Relaxed point defects in Hf2NbC2 (C2/c)

Each is one defect in a periodic cell, named by the atoms that it adds and removes. Nearby atoms may have rearranged, and its site needn't be the most stable one. Unless it was free, the lattice is the bulk crystal's, which may come from another functional.

Pd in place of one C atom (C23Hf24Nb12Pd), relaxed in r2SCAN:
60
Lattice="-3.4633 0 10.5412 -10.0622 -4.9117 5.2616 20.1245 0 -10.5232" pbc="T T T"
Hf 13.391 -0.744 -6.664
Pd 11.37 -0.775 -5.186
Hf 9.649 -4.159 -3.951
Nb 15.187 -0.625 -3.949
Hf 12.537 -2.568 -3.833
Nb 9.429 -0.598 -3.792
C 7.788 -4.085 -2.635
C 7.755 -0.792 -2.577
C 13.413 -0.841 -2.618
Nb 6.014 -4.3 -1.312
Hf 3.237 -2.491 -1.338
Hf 8.729 -2.476 -1.282
Hf 5.963 -0.72 -1.295
Hf 11.534 -0.726 -1.329
C 4.207 -4.106 -0.006
C 4.129 -0.827 0.004
C 9.694 -0.83 0.011
C 15.257 -0.806 0.03
Hf 7.906 -4.206 1.305
Hf -0.455 -2.441 1.328
Hf 5.186 -2.428 1.275
Hf 10.687 -2.439 1.299
Nb 2.342 -0.663 1.321
Nb 7.898 -0.61 1.327
Nb 13.466 -0.598 1.317
Hf 2.497 -3.93 1.497
C 6.061 -4.13 2.607
C 0.547 -0.815 2.636
C 6.107 -0.835 2.629
C 11.692 -0.812 2.612
C 0.475 -4.08 2.652
Hf 7.011 -2.615 3.828
Nb -6.863 -4.313 3.947
Nb 4.268 -4.309 3.947
Hf -4.06 -2.478 3.937
Hf -1.299 -0.727 3.938
Nb -1.312 -4.277 3.999
Hf 1.425 -2.47 4.008
Hf 4.276 -0.765 3.973
C -8.633 -4.099 5.261
C -3.112 -4.084 5.256
C 2.475 -4.083 5.276
C -3.141 -0.839 5.256
C 2.399 -0.833 5.281
Hf -2.122 -2.428 6.535
Hf -4.929 -4.195 6.591
Hf 0.615 -4.183 6.564
Hf 3.341 -2.429 6.627
Nb 0.604 -0.616 6.588
C -6.773 -4.142 7.932
C -1.225 -4.099 7.9
C -1.169 -0.829 7.896
Nb -3.16 -4.058 8.996
Nb -8.579 -4.312 9.225
Hf -3.021 -0.79 9.226
Hf -5.842 -2.475 9.273
C -10.374 -4.091 10.523
C -4.843 -4.108 10.557
Hf -6.725 -4.164 11.85
C -8.543 -4.091 13.183
